Relaxed structures from a DFT study of an ordered monolayer of the thiol C12H26S (R-SH → RS* + H*, R = dodecyl, H* on a surface anion) on bare AlN(10-10)

They can include metastable forms, forms that only their symmetry keeps from distorting, and reference structures, such as a clean host or a free molecule. Many lattices were held, and may come from another functional. Learned potentials proposed many of the starting structures, and made any amorphous part.

A slab (40 Al, 24 C, 52 H, 40 N and 2 S atoms), relaxed in rev-vdW-DF2 with the first 40 atoms held:
158
Lattice="-1.9475 10.235 0 -7.8182 1.4622 0 0 0 48" pbc="T T F"
N -2.256 0.931 1
N -7.336 3.856 1
N -4.598 5.318 1
N -1.861 6.78 1
N -6.941 9.704 1
Al -6.512 2.313 1.201
Al -3.774 3.775 1.201
Al -1.037 5.237 1.201
Al -6.117 8.161 1.201
Al -3.379 9.623 1.201
Al -1.162 2.178 1.763
N -4.794 2.39 1.84
N -2.057 3.852 1.84
Al -6.243 5.102 1.763
Al -3.505 6.564 1.763
N -7.137 6.777 1.84
N -4.399 8.239 1.84
Al -8.585 9.489 1.763
Al -5.847 10.951 1.763
N -9.48 11.163 1.84
N -0.898 1.683 3.64
N -5.979 4.608 3.64
N -3.241 6.07 3.64
N -8.321 8.994 3.64
N -5.583 10.456 3.64
Al -0.01 0.019 3.68
Al -5.09 2.944 3.68
Al -2.352 4.406 3.68
Al -7.433 7.33 3.68
Al -4.695 8.792 3.68
Al -2.541 1.465 4.512
N -6.175 1.681 4.535
N -3.437 3.143 4.535
Al -7.621 4.389 4.512
Al -4.884 5.851 4.512
N -8.517 6.067 4.535
Al -2.146 7.314 4.512
N -5.78 7.529 4.535
N -3.042 8.991 4.535
Al -7.226 10.238 4.512
N -2.266 0.95 6.328
Al -3.72 3.666 6.343
N -4.619 5.338 6.317
Al -8.789 6.58 6.35
N -1.864 6.798 6.314
Al -3.317 9.515 6.344
Al -6.447 2.193 6.361
N -7.336 3.878 6.353
Al -6.065 8.052 6.356
N -6.965 9.734 6.356
Al -3.905 0.753 7.228
Al -1.175 2.187 7.221
N -2.07 3.85 7.217
Al -6.244 5.151 7.245
Al -3.524 6.602 7.171
N -4.407 8.28 7.226
Al -8.619 9.492 7.249
N -4.801 2.428 7.26
N -7.158 6.812 7.252
N -9.501 11.179 7.259
N -3.231 6.043 8.909
Al -2.312 4.41 9.015
Al -7.775 1.461 9.096
N -0.891 1.656 9.063
Al -5.118 2.915 9.096
N -5.941 4.62 9.117
Al -7.409 7.302 9.141
Al -4.727 8.75 9.055
N -8.368 8.961 9.122
N -5.559 10.459 9.052
Al -7.683 4.509 9.725
Al -7.273 10.317 9.742
N -6.156 1.656 9.929
N -3.423 3.14 9.886
Al -4.84 5.986 9.889
N -8.54 6.06 9.905
Al -2.24 7.226 9.937
N -5.772 7.54 9.901
N -3.027 8.937 9.916
Al -2.538 1.477 9.966
H -3.508 3.45 10.867
H -3.239 9.287 10.87
S -3.37 6.05 11.818
H -6.251 10.019 11.851
S -2.178 0.967 12.138
H -6.245 6.006 12.136
H -5.057 2.153 12.4
H -4.727 7.964 12.415
C -5.78 10.615 12.675
C -4.5 7.008 12.91
H -8.547 10.51 12.886
C -5.782 6.202 13.124
C -4.798 1.436 13.2
H -8.583 5.979 13.163
H -7.042 7.908 13.509
H -5.59 9.867 13.463
H -5.537 5.219 13.571
H -7.376 2.505 13.743
C -8.018 11.004 13.729
H -3.978 7.195 13.862
H -4.297 2.004 14.006
C -6.815 6.933 13.981
H -2.902 9.248 14.11
C -8.118 6.147 14.154
C -7.044 1.711 14.438
H -3.111 4.47 14.381
H -7.736 10.193 14.43
H -7.892 5.145 14.57
H -1.533 6.395 14.635
H -6.382 7.156 14.976
C -2.39 9.725 14.968
H -1.821 1.153 15.069
C -1.287 5.407 15.073
H -6.523 2.217 15.274
C -2.581 4.638 15.339
H -5.049 9.215 15.404
H -2.045 8.899 15.622
C -1.454 0.345 15.731
H -2.337 3.631 15.733
H -5.35 4.451 15.665
H -3.728 6.375 15.94
H -8.608 7.081 16.041
C -4.586 9.761 16.25
H -4.074 1.146 16.265
C -3.5 5.361 16.326
H -0.952 0.847 16.581
C -4.812 4.632 16.616
H -7.298 9.229 16.57
H -7.581 4.561 16.843
H -4.217 8.977 16.941
H -4.594 3.631 17.037
C -5.66 10.591 16.953
H -5.902 6.417 17.169
H -2.957 5.522 17.278
C -6.848 9.757 17.434
H -8.279 11.381 17.463
C -5.726 5.4 17.572
H -1.763 7.791 17.71
H -3.263 0.887 17.815
C -7.072 4.716 17.814
H -2.054 3.188 18.019
H -6.485 8.964 18.117
C -7.928 10.577 18.14
H -6.903 3.705 18.235
H -8.167 6.51 18.317
H -5.206 5.543 18.54
C -9.128 9.743 18.593
C -7.999 5.503 18.743
H -2.736 9.93 18.693
C -1.524 3.348 18.973
H -7.485 11.09 19.016
H -8.775 8.923 19.247
C -2.369 9.104 19.325
H -1.385 2.361 19.443
H -2.183 3.941 19.627
H -3.238 8.49 19.611
H -7.491 5.663 19.713
H -1.956 9.551 20.245

A slab (40 Al, 24 C, 52 H, 40 N and 2 S atoms), relaxed in rev-vdW-DF2 with the first 40 atoms held:
158
Lattice="-13.2937 -1.4621 0 -0.3952 -5.8486 0 0 0 48" pbc="T T F"
N -5.389 -6.379 1
N -13.207 -4.917 1
N -2.651 -4.917 1
N -10.469 -3.455 1
N -7.731 -1.993 1
Al -12.383 -6.46 1.201
Al -9.645 -4.998 1.201
Al -6.907 -3.536 1.201
Al -4.17 -2.074 1.201
Al -1.432 -0.612 1.201
N -10.665 -6.383 1.84
Al -4.295 -5.133 1.763
N -7.927 -4.92 1.84
Al -12.113 -3.671 1.763
Al -1.557 -3.671 1.763
N -5.19 -3.458 1.84
Al -9.376 -2.209 1.763
N -13.008 -1.996 1.84
N -2.452 -1.996 1.84
Al -6.638 -0.747 1.763
N -4.031 -5.627 3.64
N -11.849 -4.165 3.64
N -1.293 -4.165 3.64
N -9.112 -2.703 3.64
N -6.374 -1.241 3.64
Al -10.961 -5.829 3.68
Al -0.405 -5.829 3.68
Al -8.223 -4.367 3.68
Al -5.485 -2.905 3.68
Al -2.747 -1.443 3.68
N -12.045 -7.092 4.535
Al -5.674 -5.846 4.512
N -9.308 -5.63 4.535
Al -2.936 -4.384 4.512
N -6.57 -4.168 4.535
Al -10.754 -2.921 4.512
Al -0.198 -2.921 4.512
N -3.832 -2.706 4.535
Al -8.017 -1.459 4.512
N -1.094 -1.244 4.535
N -5.387 -6.356 6.333
N -13.219 -4.913 6.32
N -2.679 -4.898 6.326
Al -6.847 -3.637 6.341
N -7.746 -1.962 6.32
Al -1.377 -0.718 6.34
Al -12.317 -6.591 6.356
Al -9.584 -5.104 6.361
N -10.477 -3.421 6.367
Al -4.111 -2.19 6.35
Al -7.048 -6.552 7.192
N -7.933 -4.868 7.248
Al -12.138 -3.681 7.235
Al -1.584 -3.642 7.188
N -5.202 -3.457 7.231
Al -9.372 -2.151 7.248
N -13.026 -2.009 7.226
N -2.465 -1.95 7.249
N -10.682 -6.342 7.256
Al -4.302 -5.117 7.266
N -1.308 -4.223 8.936
N -6.365 -1.269 8.941
Al -5.435 -2.915 9.036
Al -13.263 -1.474 9.031
Al -10.935 -5.864 9.146
Al -8.25 -4.379 9.079
N -11.885 -4.203 9.106
N -9.056 -2.663 9.127
Al -2.785 -1.46 9.082
N -4.021 -5.609 9.17
Al -10.806 -2.829 9.727
N -12.055 -7.123 9.897
Al -5.723 -5.93 9.938
N -9.308 -5.583 9.928
N -6.54 -4.207 9.908
Al -2.928 -4.22 9.9
Al -0.269 -3.029 9.915
N -3.854 -2.674 9.909
Al -7.981 -1.276 9.907
N -1.075 -1.303 9.905
H -6.695 -3.876 10.872
H -1.227 -0.98 10.873
S -1.23 -4.074 11.823
S -6.373 -1.104 11.85
H -13.008 -3.065 12.246
H -7.947 -4.933 12.512
H -5.475 -4.385 12.504
H -2.171 -1.997 12.685
C -7.208 -5.588 13.005
C -1.402 -2.708 13.038
C -13.328 -3.509 13.211
H -12.174 -7.076 13.258
C -5.93 -4.849 13.403
H -12.58 -4.288 13.447
H -4.499 -2.542 13.707
H -5.189 -5.586 13.762
H -7.693 -6.044 13.885
H -1.756 -3.142 13.987
H -6.89 -3.045 14.146
H -0.789 -0.212 14.078
C -13.277 -2.408 14.268
C -11.928 -1.686 14.255
H -10.691 -5.263 14.358
H -11.113 -2.427 14.382
C -6.103 -3.757 14.462
C -4.785 -3.007 14.67
H -3.991 -3.742 14.908
H -3.216 -0.743 14.914
H -13.028 -5.731 15.214
C -12.208 -6.466 15.338
C -10.868 -5.731 15.347
H -0.177 -1.377 15.269
H -6.446 -4.206 15.414
H -10.049 -6.464 15.485
H -9.272 -3.412 15.55
H -5.619 -1.206 15.543
C -4.814 -1.935 15.759
C -3.478 -1.2 15.889
H -2.294 -4.749 16.088
H -2.678 -1.938 16.095
H -12.374 -6.927 16.332
H -11.614 -3.939 16.302
C -10.794 -4.669 16.444
C -9.462 -3.924 16.514
H -8.638 -4.652 16.638
H -5.078 -2.395 16.731
H -4.656 -5.238 16.789
H -7.898 -1.631 16.779
C -3.847 -5.971 16.974
C -2.508 -5.237 17.06
H -1.695 -5.974 17.207
H -0.912 -2.972 17.251
H -10.992 -5.15 17.423
H -10.255 -2.189 17.532
C -9.418 -2.904 17.653
C -8.106 -2.126 17.748
H -7.269 -2.833 17.912
H -6.959 -5.643 18.008
H -3.27 -3.462 18.037
H -3.681 -0.583 17.954
C -2.447 -4.191 18.174
C -1.113 -3.444 18.234
H -0.292 -4.171 18.39
H -12.801 -2.608 18.399
H -9.602 -3.424 18.613
H -9.344 -6.224 18.689
C -8.111 -1.077 18.861
C -7.195 -6.147 18.96
H -2.635 -4.682 19.148
H -1.879 -1.652 19.167
H -5.956 -0.969 19.192
C -1.056 -2.374 19.325
C -13.015 -3.093 19.367
H -12.181 -3.784 19.576
H -7.236 -5.376 19.746
H -8.323 -1.573 19.826
H -13.007 -2.312 20.143
H -1.25 -2.845 20.306

A slab (40 Al and 40 N atoms), relaxed in rev-vdW-DF2 with the first 40 atoms held:
80
Lattice="-13.2937 -1.4621 0 -0.3952 -5.8486 0 0 0 48" pbc="T T F"
N -5.389 -6.379 1
N -13.207 -4.917 1
N -2.651 -4.917 1
N -10.469 -3.455 1
N -7.731 -1.993 1
Al -12.383 -6.46 1.201
Al -9.645 -4.998 1.201
Al -6.907 -3.536 1.201
Al -4.17 -2.074 1.201
Al -1.432 -0.611 1.201
N -10.665 -6.382 1.84
Al -4.295 -5.133 1.763
N -7.927 -4.92 1.84
Al -12.113 -3.671 1.763
Al -1.557 -3.671 1.763
N -5.19 -3.458 1.84
Al -9.376 -2.209 1.763
N -13.008 -1.996 1.84
N -2.452 -1.996 1.84
Al -6.638 -0.746 1.763
N -4.031 -5.627 3.64
N -11.849 -4.165 3.64
N -1.293 -4.165 3.64
N -9.112 -2.703 3.64
N -6.374 -1.241 3.64
Al -10.961 -5.829 3.68
Al -0.405 -5.829 3.68
Al -8.223 -4.367 3.68
Al -5.485 -2.905 3.68
Al -2.747 -1.443 3.68
N -12.045 -7.092 4.535
Al -5.674 -5.846 4.512
N -9.308 -5.63 4.535
Al -2.936 -4.384 4.512
N -6.57 -4.168 4.535
Al -10.754 -2.921 4.512
Al -0.198 -2.921 4.512
N -3.832 -2.706 4.535
Al -8.017 -1.459 4.512
N -1.094 -1.244 4.535
N -5.399 -6.36 6.333
N -13.217 -4.898 6.333
N -2.661 -4.898 6.333
N -10.479 -3.436 6.333
N -7.742 -1.974 6.333
Al -12.32 -6.578 6.358
Al -9.582 -5.116 6.359
Al -6.844 -3.654 6.358
Al -4.106 -2.192 6.358
Al -1.369 -0.73 6.359
Al -7.05 -6.562 7.202
N -10.679 -6.357 7.245
Al -4.313 -5.1 7.202
N -7.941 -4.894 7.245
Al -12.131 -3.637 7.202
Al -1.575 -3.638 7.202
N -5.203 -3.432 7.245
Al -9.393 -2.176 7.202
N -13.022 -1.97 7.245
N -2.465 -1.97 7.245
N -4.017 -5.653 9.047
N -11.835 -4.192 9.048
N -1.279 -4.192 9.048
N -9.097 -2.729 9.047
N -6.36 -1.267 9.048
Al -10.941 -5.867 9.13
Al -8.203 -4.404 9.13
Al -5.465 -2.942 9.13
Al -13.283 -1.48 9.131
Al -2.727 -1.48 9.13
Al -5.733 -5.734 9.71
Al -2.995 -4.272 9.71
Al -10.813 -2.811 9.71
Al -0.258 -2.81 9.71
Al -8.076 -1.348 9.71
N -12.037 -7.107 9.914
N -9.3 -5.645 9.914
N -6.562 -4.183 9.914
N -3.824 -2.721 9.914
N -1.086 -1.259 9.914
